Relaxed structures from a DFT study of Cu on Rh's site at the coherent twin boundary on (111) in Rh (Fm-3m)

They can include metastable forms and reference structures, such as a clean host or a free molecule. Learned potentials proposed many of the starting structures, and made any amorphous part.

A guest at one site (CuRh191), relaxed in r2SCAN:
192
Lattice="8.0634 -4.6554 0 0 9.3109 0 0 0 35.1183" pbc="T T T"
Rh 4.031 -2.328 0.001
Rh 6.72 -2.327 0.001
Rh -0.001 0 0.001
Rh 2.688 0.001 0.001
Rh 5.376 0 0.001
Rh 1.344 2.327 0.001
Rh 4.031 2.327 0.001
Rh 6.719 2.328 0.001
Rh 0 4.655 0.001
Rh 2.688 4.656 0.001
Rh 5.376 4.655 0.001
Rh 1.344 6.983 0.001
Rh 5.376 -3.104 2.195
Rh 1.343 -0.776 2.195
Rh 4.033 -0.776 2.195
Rh 6.723 -0.778 2.203
Rh 0 1.551 2.195
Rh 2.688 1.552 2.199
Rh 5.376 1.551 2.195
Rh 1.345 3.88 2.195
Rh 4.031 3.88 2.195
Rh 6.716 3.878 2.203
Rh 0 6.207 2.195
Rh 2.688 6.211 2.203
Rh 6.721 -3.877 4.394
Rh 2.688 -1.553 4.392
Rh 5.373 -1.552 4.394
Rh 1.345 0.776 4.394
Rh 4.031 0.776 4.394
Rh 6.718 0.778 4.394
Rh -0.001 3.104 4.392
Rh 2.688 3.103 4.394
Rh 5.376 3.104 4.392
Rh 1.343 5.429 4.394
Rh 4.033 5.429 4.394
Rh 0.003 7.759 4.394
Rh 6.721 -2.326 6.582
Rh 0.007 0.004 6.583
Rh 2.688 0.004 6.584
Rh 5.369 0.004 6.583
Rh 8.062 -0.003 6.582
Rh 1.348 2.326 6.584
Rh 4.028 2.326 6.584
Rh 6.718 2.33 6.582
Rh 2.688 4.648 6.583
Rh 5.377 4.653 6.582
Rh 1.347 6.984 6.582
Rh 4.029 6.984 6.582
Rh 5.376 -3.104 8.777
Rh 1.343 -0.767 8.777
Rh 4.032 -0.767 8.777
Rh 6.719 -0.775 8.777
Rh 0.007 1.547 8.777
Rh 5.368 1.547 8.777
Cu 2.688 1.552 8.777
Rh 1.352 3.876 8.777
Rh 4.024 3.876 8.777
Rh 6.72 3.88 8.777
Rh 0 6.207 8.777
Rh 2.688 6.206 8.777
Rh 6.721 -2.326 10.973
Rh 0.007 0.004 10.971
Rh 2.688 0.004 10.97
Rh 5.369 0.004 10.971
Rh 8.062 -0.003 10.973
Rh 1.348 2.326 10.97
Rh 4.028 2.326 10.97
Rh 6.718 2.33 10.973
Rh 2.688 4.648 10.971
Rh 5.377 4.653 10.973
Rh 1.347 6.984 10.973
Rh 4.029 6.984 10.973
Rh 6.721 -3.877 13.16
Rh 2.688 -1.553 13.163
Rh 5.373 -1.552 13.16
Rh 1.345 0.776 13.16
Rh 4.031 0.776 13.16
Rh 6.718 0.778 13.16
Rh -0.001 3.104 13.163
Rh 2.688 3.103 13.16
Rh 5.376 3.104 13.163
Rh 1.343 5.429 13.16
Rh 4.033 5.429 13.16
Rh 0.003 7.759 13.16
Rh 5.376 -3.104 15.359
Rh 1.343 -0.776 15.36
Rh 4.033 -0.776 15.36
Rh 6.723 -0.778 15.351
Rh 0 1.551 15.36
Rh 2.688 1.552 15.355
Rh 5.376 1.551 15.36
Rh 1.345 3.88 15.36
Rh 4.031 3.88 15.36
Rh 6.716 3.878 15.351
Rh 0 6.207 15.359
Rh 2.688 6.211 15.351
Rh 4.031 -2.328 17.553
Rh 6.72 -2.327 17.553
Rh -0.001 0 17.553
Rh 2.688 0.001 17.554
Rh 5.376 0 17.553
Rh 1.344 2.327 17.554
Rh 4.031 2.327 17.554
Rh 6.719 2.328 17.553
Rh 0 4.655 17.553
Rh 2.688 4.656 17.553
Rh 5.376 4.655 17.553
Rh 1.344 6.983 17.553
Rh 6.719 -3.88 19.749
Rh 2.688 -1.552 19.75
Rh 5.376 -1.552 19.749
Rh 6.72 0.776 19.749
Rh 0 3.104 19.75
Rh 5.376 3.104 19.75
Rh 1.344 5.432 19.749
Rh 4.032 5.432 19.749
Rh 0 7.759 19.749
Rh 1.345 0.776 19.751
Rh 4.031 0.776 19.751
Rh 2.688 3.103 19.751
Rh 5.376 -3.104 21.947
Rh 1.344 -0.776 21.948
Rh 4.032 -0.776 21.948
Rh 6.719 -0.776 21.946
Rh 0 1.552 21.948
Rh 2.688 1.552 21.947
Rh 5.376 1.552 21.948
Rh 1.344 3.88 21.948
Rh 4.032 3.88 21.948
Rh 6.72 3.88 21.946
Rh 0 6.207 21.947
Rh 2.688 6.207 21.946
Rh 4.032 -2.328 24.135
Rh 6.72 -2.328 24.135
Rh 0 0 24.136
Rh 2.688 0 24.135
Rh 5.376 0 24.136
Rh 1.344 2.328 24.135
Rh 4.031 2.328 24.135
Rh 6.72 2.328 24.135
Rh 0 4.655 24.135
Rh 2.688 4.656 24.136
Rh 5.376 4.655 24.135
Rh 1.344 6.983 24.135
Rh 6.72 -3.879 26.336
Rh 2.688 -1.552 26.336
Rh 5.375 -1.552 26.336
Rh 1.344 0.776 26.336
Rh 4.032 0.776 26.336
Rh 6.72 0.776 26.336
Rh 0 3.104 26.336
Rh 2.688 3.104 26.336
Rh 5.376 3.104 26.336
Rh 1.344 5.431 26.336
Rh 4.032 5.431 26.336
Rh 0 7.759 26.336
Rh 4.032 -2.328 28.538
Rh 6.72 -2.328 28.538
Rh 0 0 28.537
Rh 2.688 0 28.538
Rh 5.376 0 28.537
Rh 1.344 2.328 28.538
Rh 4.031 2.328 28.538
Rh 6.72 2.328 28.538
Rh 0 4.655 28.538
Rh 2.688 4.656 28.537
Rh 5.376 4.655 28.538
Rh 1.344 6.983 28.538
Rh 5.376 -3.104 30.726
Rh 1.344 -0.776 30.725
Rh 4.032 -0.776 30.725
Rh 6.719 -0.776 30.727
Rh 0 1.552 30.725
Rh 2.688 1.552 30.726
Rh 5.376 1.552 30.725
Rh 1.344 3.88 30.725
Rh 4.032 3.88 30.725
Rh 6.72 3.88 30.727
Rh 0 6.207 30.726
Rh 2.688 6.207 30.727
Rh 6.719 -3.88 32.924
Rh 2.688 -1.552 32.923
Rh 5.376 -1.552 32.924
Rh 1.345 0.776 32.922
Rh 4.031 0.776 32.922
Rh 6.72 0.776 32.924
Rh 0 3.104 32.923
Rh 2.688 3.103 32.922
Rh 5.376 3.104 32.923
Rh 1.344 5.432 32.924
Rh 4.032 5.432 32.924
Rh 0 7.759 32.924

A guest at one site (CuRh191), relaxed in r2SCAN:
192
Lattice="8.0634 -4.6554 0 0 9.3109 0 0 0 35.1183" pbc="T T T"
Rh 4.035 -2.33 0.009
Rh 6.72 -2.326 -0.001
Rh 0 0 0.002
Rh 2.689 -0.001 -0.001
Rh 5.376 0 0
Rh 1.343 2.329 -0.001
Rh 4.028 2.326 0.009
Rh 6.718 2.327 -0.001
Rh 0 4.659 0.009
Rh 2.688 4.655 0
Rh 5.375 4.654 -0.001
Rh 1.345 6.983 -0.001
Rh 5.377 -3.104 2.197
Rh 1.342 -0.775 2.195
Rh 4.03 -0.774 2.198
Rh 6.719 -0.779 2.198
Rh 0 1.55 2.195
Rh 2.687 1.551 2.197
Rh 5.379 1.552 2.198
Rh 1.345 3.877 2.198
Rh 4.034 3.882 2.198
Rh 6.721 3.88 2.195
Rh 0 6.209 2.197
Rh 2.685 6.208 2.198
Rh 6.721 -3.88 4.391
Rh 5.373 -1.553 4.394
Rh 2.682 -1.549 4.398
Rh 1.343 0.775 4.391
Rh 4.032 0.779 4.394
Rh 6.722 0.774 4.394
Rh 0 3.097 4.398
Rh 2.691 3.102 4.394
Rh 5.381 3.107 4.398
Rh 1.341 5.43 4.394
Rh 4.032 5.434 4.394
Rh 0 7.76 4.391
Rh 4.031 -2.328 6.58
Rh 6.726 -2.339 6.579
Cu 0 0 6.569
Rh 2.675 0 6.579
Rh 5.376 0 6.578
Rh 1.338 2.317 6.579
Rh 4.032 2.328 6.58
Rh 6.726 2.339 6.579
Rh 0 4.655 6.58
Rh 2.688 4.655 6.578
Rh 5.388 4.656 6.579
Rh 1.337 6.994 6.579
Rh 5.377 -3.105 8.771
Rh 1.336 -0.771 8.771
Rh 4.03 -0.779 8.776
Rh 6.723 -0.776 8.776
Rh 0 1.542 8.771
Rh 2.686 1.551 8.771
Rh 5.374 1.555 8.776
Rh 1.34 3.88 8.776
Rh 4.033 3.876 8.776
Rh 6.728 3.884 8.771
Rh 0 6.209 8.771
Rh 2.69 6.21 8.776
Rh 4.033 -2.328 10.976
Rh 6.72 -2.327 10.973
Rh 0 0 10.96
Rh 2.688 -0.001 10.973
Rh 5.376 0 10.974
Rh 1.343 2.328 10.973
Rh 4.031 2.327 10.976
Rh 6.719 2.328 10.973
Rh 0 4.656 10.976
Rh 2.688 4.655 10.974
Rh 5.376 4.655 10.973
Rh 1.344 6.983 10.973
Rh 6.721 -3.88 13.161
Rh 2.687 -1.552 13.163
Rh 5.377 -1.552 13.159
Rh 1.343 0.775 13.161
Rh 4.031 0.775 13.159
Rh 6.719 0.777 13.159
Rh 0 3.103 13.163
Rh 2.687 3.103 13.159
Rh 5.376 3.104 13.163
Rh 1.344 5.433 13.159
Rh 4.033 5.431 13.159
Rh 0 7.76 13.161
Rh 5.376 -3.104 15.357
Rh 1.344 -0.776 15.359
Rh 4.032 -0.776 15.358
Rh 6.72 -0.776 15.358
Rh 0 1.552 15.359
Rh 2.688 1.552 15.357
Rh 5.375 1.552 15.358
Rh 1.344 3.88 15.358
Rh 4.032 3.879 15.358
Rh 6.72 3.88 15.359
Rh 0 6.208 15.357
Rh 2.688 6.207 15.358
Rh 4.032 -2.328 17.554
Rh 6.72 -2.328 17.555
Rh 0 0 17.555
Rh 2.688 0 17.555
Rh 5.376 0 17.553
Rh 1.344 2.328 17.555
Rh 4.031 2.327 17.554
Rh 6.719 2.328 17.555
Rh 0 4.656 17.554
Rh 2.688 4.655 17.553
Rh 5.376 4.655 17.555
Rh 1.344 6.983 17.555
Rh 6.719 -3.879 19.751
Rh 2.688 -1.552 19.751
Rh 5.376 -1.552 19.75
Rh 1.344 0.776 19.751
Rh 4.032 0.776 19.75
Rh 6.719 0.776 19.75
Rh 0 3.103 19.751
Rh 2.688 3.104 19.75
Rh 5.376 3.104 19.751
Rh 1.344 5.431 19.75
Rh 4.032 5.431 19.75
Rh 0 7.759 19.751
Rh 5.376 -3.104 21.948
Rh 1.344 -0.776 21.948
Rh 4.032 -0.776 21.948
Rh 6.72 -0.776 21.948
Rh 0 1.552 21.948
Rh 2.688 1.552 21.948
Rh 5.376 1.552 21.948
Rh 1.344 3.88 21.948
Rh 4.032 3.88 21.948
Rh 6.719 3.879 21.948
Rh 0 6.207 21.948
Rh 2.688 6.207 21.948
Rh 4.032 -2.328 24.136
Rh 6.72 -2.328 24.136
Rh 0 0 24.136
Rh 2.688 0 24.136
Rh 5.376 0 24.136
Rh 1.344 2.328 24.136
Rh 4.032 2.328 24.136
Rh 6.72 2.328 24.136
Rh 0 4.655 24.136
Rh 2.688 4.655 24.136
Rh 5.376 4.655 24.136
Rh 1.344 6.983 24.136
Rh 6.719 -3.879 26.337
Rh 2.688 -1.552 26.337
Rh 5.376 -1.552 26.337
Rh 1.344 0.776 26.337
Rh 4.032 0.776 26.337
Rh 6.719 0.776 26.337
Rh 0 3.104 26.337
Rh 2.688 3.104 26.337
Rh 5.376 3.104 26.337
Rh 1.344 5.431 26.337
Rh 4.032 5.431 26.337
Rh 0 7.759 26.337
Rh 4.031 -2.328 28.54
Rh 6.719 -2.327 28.538
Rh 0 0 28.539
Rh 2.688 0 28.538
Rh 5.376 0 28.538
Rh 1.344 2.328 28.538
Rh 4.032 2.328 28.54
Rh 6.719 2.327 28.538
Rh 0 4.655 28.54
Rh 2.688 4.655 28.538
Rh 5.375 4.656 28.538
Rh 1.344 6.983 28.538
Rh 5.376 -3.104 30.727
Rh 1.344 -0.776 30.724
Rh 4.032 -0.776 30.727
Rh 6.719 -0.776 30.727
Rh 0 1.552 30.724
Rh 2.688 1.552 30.727
Rh 5.376 1.552 30.727
Rh 1.344 3.879 30.727
Rh 4.032 3.88 30.727
Rh 6.72 3.88 30.724
Rh 0 6.207 30.727
Rh 2.688 6.207 30.727
Rh 6.72 -3.88 32.924
Rh 2.688 -1.552 32.924
Rh 5.375 -1.552 32.924
Rh 1.343 0.776 32.924
Rh 4.032 0.776 32.924
Rh 6.72 0.776 32.924
Rh 0 3.104 32.924
Rh 2.688 3.103 32.924
Rh 5.375 3.103 32.924
Rh 1.343 5.431 32.924
Rh 4.032 5.432 32.924
Rh 0 7.76 32.924

A guest at one site (CuRh191), relaxed in r2SCAN:
192
Lattice="8.0634 -4.6554 0 0 9.3109 0 0 0 35.1183" pbc="T T T"
Rh 6.721 -2.329 0.001
Rh 0.001 0.001 -0.001
Rh 2.686 0.001 -0.001
Rh 5.374 0.003 0.002
Rh 8.062 -0.003 0.002
Rh 1.344 2.326 -0.001
Rh 4.03 2.327 0.001
Rh 6.723 2.328 0.002
Rh 2.689 4.652 0.002
Rh 5.378 4.658 0.002
Rh 1.344 6.985 0.001
Rh 4.029 6.984 0.002
Rh 5.376 -3.1 2.197
Rh 1.344 -0.774 2.195
Rh 4.026 -0.773 2.2
Rh 6.716 -0.778 2.197
Rh 0.002 1.551 2.195
Rh 2.686 1.551 2.195
Rh 5.376 1.556 2.197
Rh 1.344 3.873 2.2
Rh 4.035 3.878 2.197
Rh 6.725 3.883 2.2
Rh 0.003 6.205 2.197
Rh 2.685 6.205 2.197
Rh 6.73 -3.879 4.389
Rh 5.375 -1.552 4.39
Rh 2.683 -1.543 4.389
Cu 1.344 0.776 4.384
Rh 4.021 0.776 4.389
Rh 6.72 0.776 4.39
Rh 0.005 3.095 4.389
Rh 2.683 3.095 4.389
Rh 5.376 3.104 4.39
Rh 1.344 5.431 4.39
Rh 4.032 5.431 4.39
Rh 0.005 7.768 4.389
Rh 4.035 -2.325 6.574
Rh 6.724 -2.33 6.57
Rh 0.005 0.003 6.573
Rh 2.682 0.003 6.573
Rh 5.375 -0.004 6.574
Rh 1.344 2.321 6.573
Rh 4.027 2.325 6.57
Rh 6.717 2.33 6.574
Rh 0.004 4.657 6.574
Rh 2.684 4.657 6.574
Rh 5.376 4.652 6.574
Rh 1.344 6.989 6.57
Rh 5.377 -3.105 8.773
Rh 1.344 -0.776 8.777
Rh 4.026 -0.773 8.775
Rh 6.721 -0.776 8.773
Rh 0 1.552 8.777
Rh 2.688 1.552 8.777
Rh 5.374 1.551 8.773
Rh 1.344 3.873 8.775
Rh 4.03 3.879 8.773
Rh 6.725 3.883 8.775
Rh 0 6.209 8.773
Rh 2.688 6.209 8.773
Rh 4.033 -2.327 10.972
Rh 6.719 -2.327 10.975
Rh 0 0 10.977
Rh 2.687 0 10.977
Rh 5.375 -0.001 10.972
Rh 1.344 2.327 10.977
Rh 4.032 2.328 10.975
Rh 6.719 2.329 10.972
Rh 0.001 4.656 10.972
Rh 2.687 4.656 10.972
Rh 5.376 4.654 10.972
Rh 1.344 6.982 10.975
Rh 6.719 -3.879 13.163
Rh 2.688 -1.552 13.163
Rh 5.375 -1.552 13.161
Rh 1.344 0.776 13.164
Rh 4.032 0.776 13.163
Rh 6.72 0.776 13.162
Rh 0 3.104 13.163
Rh 2.688 3.104 13.163
Rh 5.376 3.104 13.161
Rh 1.344 5.431 13.161
Rh 4.032 5.431 13.162
Rh 0 7.759 13.163
Rh 5.376 -3.103 15.36
Rh 1.344 -0.776 15.36
Rh 4.032 -0.776 15.359
Rh 6.719 -0.776 15.36
Rh 0 1.552 15.36
Rh 2.688 1.552 15.36
Rh 5.375 1.552 15.36
Rh 1.344 3.88 15.359
Rh 4.032 3.879 15.36
Rh 6.719 3.879 15.359
Rh 0 6.207 15.36
Rh 2.688 6.207 15.36
Rh 4.032 -2.328 17.556
Rh 6.719 -2.328 17.555
Rh 0 0 17.556
Rh 2.688 0 17.556
Rh 5.376 0 17.556
Rh 1.344 2.328 17.556
Rh 4.032 2.328 17.555
Rh 6.72 2.328 17.556
Rh 0 4.655 17.556
Rh 2.688 4.655 17.556
Rh 5.376 4.655 17.556
Rh 1.344 6.983 17.555
Rh 6.72 -3.88 19.752
Rh 2.688 -1.552 19.752
Rh 5.375 -1.552 19.752
Rh 1.344 0.776 19.752
Rh 4.032 0.776 19.752
Rh 6.72 0.776 19.752
Rh 0 3.104 19.752
Rh 2.688 3.104 19.752
Rh 5.376 3.104 19.752
Rh 1.344 5.431 19.752
Rh 4.032 5.431 19.752
Rh 0 7.759 19.752
Rh 5.376 -3.104 21.949
Rh 1.344 -0.776 21.949
Rh 4.032 -0.776 21.949
Rh 6.72 -0.776 21.949
Rh 0 1.552 21.949
Rh 2.688 1.552 21.949
Rh 5.376 1.552 21.949
Rh 1.344 3.88 21.949
Rh 4.032 3.879 21.949
Rh 6.719 3.879 21.949
Rh 0 6.207 21.949
Rh 2.688 6.207 21.949
Rh 4.032 -2.328 24.137
Rh 6.719 -2.328 24.137
Rh 0 0 24.137
Rh 2.688 0 24.137
Rh 5.376 0 24.137
Rh 1.344 2.328 24.137
Rh 4.032 2.328 24.137
Rh 6.719 2.328 24.137
Rh 0 4.656 24.137
Rh 2.688 4.656 24.137
Rh 5.376 4.655 24.137
Rh 1.344 6.983 24.137
Rh 6.719 -3.879 26.337
Rh 2.688 -1.552 26.337
Rh 5.375 -1.552 26.339
Rh 1.344 0.776 26.338
Rh 4.032 0.776 26.337
Rh 6.72 0.776 26.338
Rh 0 3.104 26.337
Rh 2.688 3.104 26.337
Rh 5.376 3.104 26.339
Rh 1.344 5.431 26.339
Rh 4.032 5.431 26.338
Rh 0 7.759 26.337
Rh 4.032 -2.328 28.54
Rh 6.72 -2.328 28.539
Rh 0 0 28.537
Rh 2.687 0 28.537
Rh 5.376 0 28.54
Rh 1.344 2.327 28.537
Rh 4.032 2.328 28.539
Rh 6.719 2.328 28.54
Rh 0 4.656 28.54
Rh 2.688 4.656 28.54
Rh 5.375 4.655 28.54
Rh 1.344 6.983 28.539
Rh 5.376 -3.103 30.727
Rh 1.344 -0.775 30.727
Rh 4.032 -0.776 30.726
Rh 6.719 -0.776 30.727
Rh 0 1.552 30.727
Rh 2.687 1.552 30.727
Rh 5.375 1.552 30.727
Rh 1.344 3.88 30.726
Rh 4.032 3.879 30.727
Rh 6.719 3.879 30.726
Rh 0 6.207 30.727
Rh 2.687 6.207 30.727
Rh 2.689 -1.552 32.921
Rh 5.379 -1.554 32.93
Rh 1.344 0.776 32.924
Rh 4.032 0.775 32.921
Rh 6.72 0.776 32.923
Rh 0.001 3.105 32.921
Rh 2.687 3.105 32.921
Rh 5.372 3.102 32.93
Rh 8.062 3.104 32.921
Rh 1.344 5.435 32.93
Rh 4.032 5.431 32.923
Rh 6.719 5.43 32.921

A guest at one site (CuRh191), relaxed in r2SCAN:
192
Lattice="8.0634 -4.6554 0 0 9.3109 0 0 0 35.1183" pbc="T T T"
Rh 6.72 -2.324 0.001
Rh 0.006 0.003 0.005
Rh 2.688 0.003 0.001
Rh 5.37 0.003 0.005
Rh 8.06 -0.002 0.001
Rh 1.347 2.326 0.001
Rh 4.029 2.326 0.001
Rh 6.719 2.331 0.001
Rh 2.688 4.649 0.005
Rh 5.379 4.653 0.001
Rh 1.347 6.982 0.001
Rh 4.029 6.982 0.001
Rh 5.376 -3.104 2.193
Rh 1.349 -0.767 2.193
Rh 4.027 -0.767 2.193
Rh 6.72 -0.776 2.193
Rh 0.01 1.552 2.193
Cu 2.688 1.552 2.193
Rh 5.366 1.552 2.193
Rh 1.349 3.871 2.193
Rh 4.027 3.871 2.193
Rh 6.719 3.879 2.193
Rh 0 6.207 2.193
Rh 2.688 6.207 2.193
Rh 2.688 -1.545 4.382
Rh 5.379 -1.55 4.387
Rh 1.346 0.777 4.386
Rh 4.03 0.777 4.386
Rh 6.719 0.772 4.387
Rh 0.006 3.1 4.382
Rh 2.688 3.102 4.386
Rh 5.37 3.1 4.382
Rh 8.06 3.106 4.387
Rh 1.347 5.433 4.387
Rh 4.029 5.433 4.387
Rh 6.72 5.428 4.387
Rh 4.033 -2.325 6.573
Rh 6.722 -2.33 6.573
Rh 0 0 6.574
Rh 2.688 0.002 6.574
Rh 5.376 0 6.574
Rh 1.346 2.327 6.574
Rh 4.03 2.327 6.574
Rh 6.717 2.325 6.573
Rh 0.003 4.655 6.573
Rh 2.688 4.655 6.574
Rh 5.372 4.655 6.573
Rh 1.343 6.986 6.573
Rh 5.376 -3.104 8.776
Rh 1.345 -0.776 8.776
Rh 4.031 -0.776 8.776
Rh 6.716 -0.774 8.767
Rh 0 1.553 8.776
Rh 2.688 1.552 8.772
Rh 5.375 1.553 8.776
Rh 1.343 3.879 8.776
Rh 4.032 3.879 8.776
Rh 6.723 3.881 8.767
Rh 0 6.207 8.776
Rh 2.688 6.203 8.767
Rh 6.719 -2.327 10.975
Rh 0 0 10.975
Rh 2.688 0 10.975
Rh 5.375 0 10.975
Rh 8.062 0 10.975
Rh 1.344 2.328 10.975
Rh 4.032 2.328 10.975
Rh 6.72 2.329 10.975
Rh 2.688 4.655 10.975
Rh 5.377 4.656 10.975
Rh 1.344 6.982 10.975
Rh 4.031 6.982 10.975
Rh 6.719 -3.879 13.163
Rh 2.688 -1.552 13.162
Rh 5.376 -1.552 13.163
Rh 1.344 0.776 13.163
Rh 4.032 0.776 13.163
Rh 6.72 0.776 13.163
Rh 0 3.104 13.162
Rh 2.688 3.104 13.163
Rh 5.376 3.104 13.162
Rh 1.344 5.431 13.163
Rh 4.032 5.431 13.163
Rh 0 7.759 13.163
Rh 5.376 -3.104 15.361
Rh 1.344 -0.776 15.36
Rh 4.032 -0.776 15.36
Rh 6.719 -0.776 15.359
Rh 0 1.552 15.36
Rh 2.688 1.552 15.36
Rh 5.376 1.552 15.36
Rh 1.344 3.879 15.36
Rh 4.032 3.879 15.36
Rh 6.72 3.88 15.359
Rh 0 6.207 15.361
Rh 2.688 6.207 15.359
Rh 4.032 -2.328 17.556
Rh 6.72 -2.328 17.556
Rh 0 0 17.556
Rh 2.688 0 17.556
Rh 5.376 0 17.556
Rh 1.344 2.328 17.556
Rh 4.032 2.328 17.556
Rh 6.719 2.328 17.556
Rh 0 4.655 17.556
Rh 2.688 4.656 17.556
Rh 5.376 4.655 17.556
Rh 1.344 6.983 17.556
Rh 6.72 -3.88 19.752
Rh 2.688 -1.552 19.752
Rh 5.376 -1.552 19.752
Rh 1.344 0.776 19.752
Rh 4.032 0.776 19.752
Rh 6.719 0.776 19.752
Rh 0 3.104 19.752
Rh 2.688 3.104 19.752
Rh 5.376 3.104 19.752
Rh 1.344 5.431 19.752
Rh 4.032 5.431 19.752
Rh 0 7.759 19.752
Rh 5.376 -3.104 21.95
Rh 1.344 -0.776 21.95
Rh 4.032 -0.776 21.95
Rh 6.72 -0.776 21.95
Rh 0 1.552 21.95
Rh 2.688 1.552 21.949
Rh 5.376 1.552 21.95
Rh 1.344 3.88 21.95
Rh 4.032 3.88 21.95
Rh 6.72 3.88 21.95
Rh 0 6.207 21.95
Rh 2.688 6.207 21.95
Rh 4.032 -2.328 24.138
Rh 6.719 -2.328 24.138
Rh 0 0 24.137
Rh 2.688 0 24.137
Rh 5.376 0 24.137
Rh 1.344 2.328 24.137
Rh 4.032 2.328 24.137
Rh 6.72 2.328 24.138
Rh 0 4.655 24.138
Rh 2.688 4.655 24.137
Rh 5.376 4.655 24.138
Rh 1.344 6.983 24.138
Rh 6.719 -3.879 26.339
Rh 2.688 -1.552 26.339
Rh 5.375 -1.552 26.339
Rh 1.344 0.776 26.336
Rh 4.032 0.776 26.336
Rh 6.72 0.776 26.339
Rh 0 3.104 26.339
Rh 2.688 3.104 26.336
Rh 5.376 3.104 26.339
Rh 1.344 5.431 26.339
Rh 4.032 5.431 26.339
Rh 0 7.759 26.339
Rh 4.031 -2.328 28.54
Rh 6.72 -2.327 28.54
Rh 2.688 0.001 28.539
Rh 5.376 0 28.539
Rh 1.344 2.327 28.539
Rh 4.031 2.327 28.539
Rh 6.719 2.328 28.54
Rh 0 4.655 28.54
Rh 2.688 4.656 28.539
Rh 5.376 4.655 28.54
Rh 8.063 4.655 28.539
Rh 1.344 6.983 28.54
Rh 5.376 -3.104 30.726
Rh 1.343 -0.776 30.725
Rh 4.033 -0.776 30.725
Rh 6.723 -0.778 30.734
Rh -0.001 1.551 30.725
Rh 2.688 1.552 30.728
Rh 5.376 1.551 30.725
Rh 1.345 3.881 30.725
Rh 4.031 3.881 30.725
Rh 6.716 3.878 30.734
Rh 0 6.207 30.726
Rh 2.688 6.211 30.734
Rh 6.722 -3.877 32.924
Rh 2.688 -1.55 32.924
Rh 5.372 -1.551 32.924
Rh 1.345 0.777 32.923
Rh 4.03 0.777 32.923
Rh 6.717 0.778 32.924
Rh 0.001 3.103 32.924
Rh 2.688 3.102 32.923
Rh 5.374 3.103 32.924
Rh 1.343 5.428 32.924
Rh 4.033 5.428 32.924
Rh 0.003 7.76 32.924
